Relaxed surfaces of MoCr2O6 (P42/mnm)

Miller indices refer to the conventional cell with roughly a = 4.6 Å, c = 8.8 Å. A slab's termination, or an adsorbate's site, needn't be the most stable one. Unless it was free, the lattice is the bulk crystal's, which may come from another functional.

A (100) slab (16 Cr, 8 Mo and 48 O atoms), relaxed in r2SCAN+U with the first 24 atoms held:
72
Lattice="-9.1641 0 0 -4.5821 -8.8518 0 0 0 23.285" pbc="T T F"
O -8.474 -7.46 5.977
O -3.892 -7.46 5.977
O -8.521 -4.424 6
O -3.939 -4.423 6
O -8.48 -1.39 5.973
O -3.899 -1.391 5.973
Cr -9.104 -5.843 6.994
Cr -4.523 -5.842 6.994
Cr -9.104 -3.007 6.994
Cr -4.522 -3.007 6.994
Mo -8.936 0.001 6.988
Mo -4.353 0 6.988
O -10.142 -7.462 7.743
O -5.56 -7.461 7.743
O -5.557 -1.389 7.748
O -0.976 -1.389 7.746
O -10.123 -4.426 7.846
O -5.541 -4.426 7.846
O -7.778 -5.849 8.369
O -3.196 -5.849 8.369
O -7.778 -3 8.369
O -3.196 -3.001 8.369
O -7.749 0 8.354
O -3.166 0 8.354
Cr -11.368 -7.371 9.221
Cr -6.786 -7.37 9.221
Cr -6.787 -1.48 9.222
Cr -2.205 -1.481 9.221
Mo -11.414 -4.425 9.269
Mo -6.832 -4.424 9.27
O -10.481 -5.848 10.109
O -5.899 -5.848 10.108
O -10.481 -3.004 10.11
O -5.899 -3.004 10.11
O -5.872 0 10.109
O -1.29 0 10.109
O -12.772 -7.43 10.674
O -8.189 -7.43 10.675
O -8.163 -4.427 10.676
O -3.581 -4.426 10.676
O -8.19 -1.422 10.677
O -3.608 -1.422 10.677
Mo -13.705 -8.85 11.516
Mo -9.123 -8.85 11.517
Cr -9.078 -5.906 11.565
Cr -4.496 -5.906 11.564
Cr -9.077 -2.945 11.565
Cr -4.494 -2.945 11.565
O -10.07 -7.427 12.416
O -5.488 -7.427 12.415
O -10.04 -4.426 12.431
O -5.458 -4.426 12.43
O -5.487 -1.423 12.416
O -0.905 -1.424 12.416
O -7.832 0 12.939
O -3.25 0 12.939
O -7.85 -5.815 13.041
O -3.268 -5.815 13.039
O -7.852 -3.037 13.042
O -3.27 -3.036 13.042
Cr -11.396 -7.433 13.791
Cr -6.813 -7.433 13.792
Mo -11.226 -4.425 13.798
Mo -6.643 -4.424 13.798
Cr -6.814 -1.416 13.791
Cr -2.231 -1.416 13.791
O -10.812 -8.849 14.785
O -6.228 -8.849 14.785
O -10.771 -5.816 14.812
O -6.186 -5.816 14.811
O -6.183 -3.033 14.809
O -1.601 -3.033 14.808
